Relaxed structures: In0.875Ga0.125As/In0.5Al0.5As on InP(001)

Each layer is strained to the substrate's lattice, and an alloy is one quasirandom cell.

A superlattice of the two layers (Al12As48Ga3In33), relaxed in r2SCAN:
96
Lattice="8.3226 0 0 0 8.3226 0 0 0 36.1252" pbc="T T T"
In 8.31 8.3 0.744
Ga 4.176 4.175 0.79
In 8.313 4.178 0.756
In 4.172 8.304 0.758
As 2.171 4.171 2.232
As 6.155 4.16 2.249
As 6.246 0.001 2.326
As 2.075 8.318 2.309
In 2.095 2.102 3.863
In 6.23 2.1 3.862
In 2.094 6.224 3.855
In 6.229 6.222 3.854
As 8.312 2.088 5.44
As 4.163 6.242 5.432
As 8.321 6.233 5.411
As 4.174 2.08 5.461
In 4.186 4.178 7.013
In 8.299 4.177 7.008
In 4.183 8.305 7.017
In 8.297 8.304 7.015
As 2.08 4.16 8.534
As 2.088 0.001 8.557
As 6.242 4.257 8.629
As 6.229 8.223 8.652
In 2.104 2.095 10.11
In 6.226 2.092 10.109
In 2.099 6.228 10.108
Ga 6.227 6.224 10.112
As 8.228 6.243 11.545
As 0.004 2.074 11.637
As 4.256 6.156 11.622
As 4.165 2.167 11.714
Ga 4.183 4.18 13.12
In 8.31 4.182 13.154
In 4.179 8.302 13.159
In 8.306 8.297 13.167
As 2.199 4.178 14.586
As 6.129 4.163 14.614
As 6.24 0.001 14.748
As 2.084 8.317 14.718
In 2.127 2.125 16.242
In 2.125 6.206 16.239
In 6.2 6.202 16.247
In 6.202 2.123 16.251
As 8.318 2.196 17.781
As 0.003 6.126 17.76
As 4.172 2.083 17.905
As 4.16 6.243 17.885
Al 4.175 4.175 19.23
Al 8.308 4.175 19.22
Al 4.176 8.311 19.238
In 8.303 8.311 19.223
As 2.079 4.162 20.534
As 2.187 0.005 20.648
As 6.241 4.252 20.608
As 6.131 8.235 20.723
Al 6.21 6.208 22.127
In 2.12 2.122 22.171
In 6.208 2.117 22.162
In 2.117 6.207 22.166
As 8.206 6.239 23.549
As 0 2.079 23.68
As 4.285 6.127 23.665
As 4.167 2.187 23.797
Al 4.197 4.197 25.191
In 8.281 4.2 25.191
In 4.199 8.282 25.187
In 8.279 8.28 25.188
As 2.185 4.278 26.6
As 6.128 4.165 26.719
As 2.078 8.215 26.711
As 6.239 0.001 26.83
In 2.115 2.117 28.113
Al 6.209 2.113 28.12
Al 2.112 6.212 28.105
Al 6.211 6.214 28.113
As 8.321 6.131 29.409
As 8.213 2.185 29.527
As 4.163 6.242 29.518
As 4.275 2.079 29.634
Al 4.192 4.195 30.926
Al 8.286 4.197 30.922
Al 4.194 8.287 30.938
In 8.28 8.283 30.939
As 2.079 4.168 32.2
As 6.237 4.284 32.33
As 2.188 8.321 32.326
As 6.12 8.206 32.456
In 2.123 2.127 33.836
In 6.204 2.122 33.843
In 2.118 6.201 33.849
Al 6.204 6.201 33.883
As 0.006 2.082 35.34
As 8.232 6.235 35.264
As 4.251 6.124 35.397
As 4.16 2.194 35.471
